Relaxed point defects in AlZr4N3 (P63/mmc)

Each is one defect in a periodic cell, named by the atoms that it adds and removes. Nearby atoms may have rearranged, and its site needn't be the most stable one. Unless it was free, the lattice is the bulk crystal's, which may come from another functional.

One interstitial Se atom (Al14N42SeZr56), relaxed in r2SCAN with the lattice free:
113
Lattice="6.5021 5.6208 0 1.6272 -8.433 0 0 0 -25.0136" pbc="T T T"
Zr 3.256 -3.77 -23.682
Zr 6.503 -3.763 -23.68
Zr 1.617 -0.963 -23.665
Zr 4.884 -0.951 -23.696
Zr 3.255 1.855 -23.676
Zr 6.498 1.851 -23.685
Zr 1.629 -6.595 -23.649
N 1.645 -4.725 -22.443
N 4.831 -4.72 -22.418
N 3.225 -1.887 -22.434
N 6.545 -1.891 -22.403
N 1.62 0.907 -22.381
N 4.865 0.915 -22.432
N 6.534 3.752 -22.416
Zr 4.877 -2.811 -21.181
Zr 6.449 -0.005 -21.151
Zr 4.861 2.815 -21.195
Zr 1.641 -2.878 -21.081
Zr 3.267 -0.035 -21.102
Zr 3.241 -5.634 -21.007
Zr 6.483 5.546 -21.004
Se 2.742 -7.27 -18.773
Al 1.301 -5.01 -18.773
Al 6.103 -3.84 -18.773
Al 3.487 -3.578 -18.773
Al 2.124 -1.254 -18.773
Al 5.079 -1.062 -18.773
Al 3.951 1.612 -18.773
Al 6.403 2.844 -18.773
Zr 3.241 -5.634 -16.54
Zr 1.641 -2.878 -16.466
Zr 6.483 5.546 -16.543
Zr 4.877 -2.811 -16.365
Zr 3.267 -0.035 -16.445
Zr 6.449 -0.005 -16.396
Zr 4.861 2.815 -16.351
N 1.62 0.907 -15.165
N 1.645 -4.725 -15.104
N 4.831 -4.72 -15.129
N 3.225 -1.887 -15.113
N 6.545 -1.891 -15.143
N 4.865 0.915 -15.114
N 6.534 3.752 -15.131
Zr 1.629 -6.595 -13.898
Zr 3.256 -3.77 -13.865
Zr 6.503 -3.763 -13.866
Zr 1.617 -0.963 -13.882
Zr 4.884 -0.951 -13.851
Zr 3.255 1.855 -13.87
Zr 6.498 1.851 -13.861
N 3.248 -5.645 -12.515
N 1.629 -2.833 -12.506
N 4.874 -2.841 -12.498
N 3.244 -0.025 -12.506
N 6.511 -0.022 -12.507
N 4.874 2.789 -12.502
N 6.505 5.602 -12.515
Zr 1.623 -4.708 -11.149
Zr 4.878 -4.711 -11.143
Zr 3.251 -1.895 -11.143
Zr 6.503 -1.898 -11.15
Zr 1.625 0.914 -11.149
Zr 4.876 0.913 -11.146
Zr 6.5 3.726 -11.149
N 1.628 -6.582 -9.881
N 3.251 -3.77 -9.878
N 6.503 -3.772 -9.876
N 1.625 -0.961 -9.879
N 4.878 -0.962 -9.876
N 3.25 1.848 -9.877
N 6.503 1.85 -9.876
Zr 3.251 -5.647 -8.585
Zr 1.627 -2.836 -8.581
Zr 4.878 -2.836 -8.584
Zr 3.251 -0.023 -8.586
Zr 6.503 -0.025 -8.583
Zr 4.878 2.787 -8.585
Zr 6.502 5.596 -8.584
Al 1.629 -4.716 -6.266
Al 4.872 -4.715 -6.266
Al 3.25 -1.897 -6.266
Al 6.511 -1.9 -6.266
Al 1.622 0.91 -6.266
Al 4.879 0.91 -6.266
Al 6.503 3.726 -6.266
Zr 1.627 -2.836 -3.952
Zr 6.503 -0.025 -3.95
Zr 3.251 -5.647 -3.948
Zr 4.878 -2.836 -3.949
Zr 3.251 -0.023 -3.947
Zr 4.878 2.787 -3.948
Zr 6.502 5.596 -3.949
N 1.628 -6.582 -2.652
N 3.251 -3.77 -2.655
N 6.503 -3.772 -2.656
N 1.625 -0.961 -2.654
N 4.878 -0.962 -2.657
N 3.25 1.848 -2.656
N 6.503 1.85 -2.657
Zr 1.623 -4.708 -1.384
Zr 4.878 -4.711 -1.39
Zr 3.251 -1.895 -1.39
Zr 6.503 -1.898 -1.383
Zr 1.625 0.914 -1.384
Zr 4.876 0.913 -1.387
Zr 6.5 3.726 -1.384
N 3.248 -5.645 -0.018
N 1.629 -2.833 -0.027
N 4.874 -2.841 -0.035
N 3.244 -0.025 -0.026
N 6.511 -0.022 -0.026
N 4.874 2.789 -0.031
N 6.505 5.602 -0.018
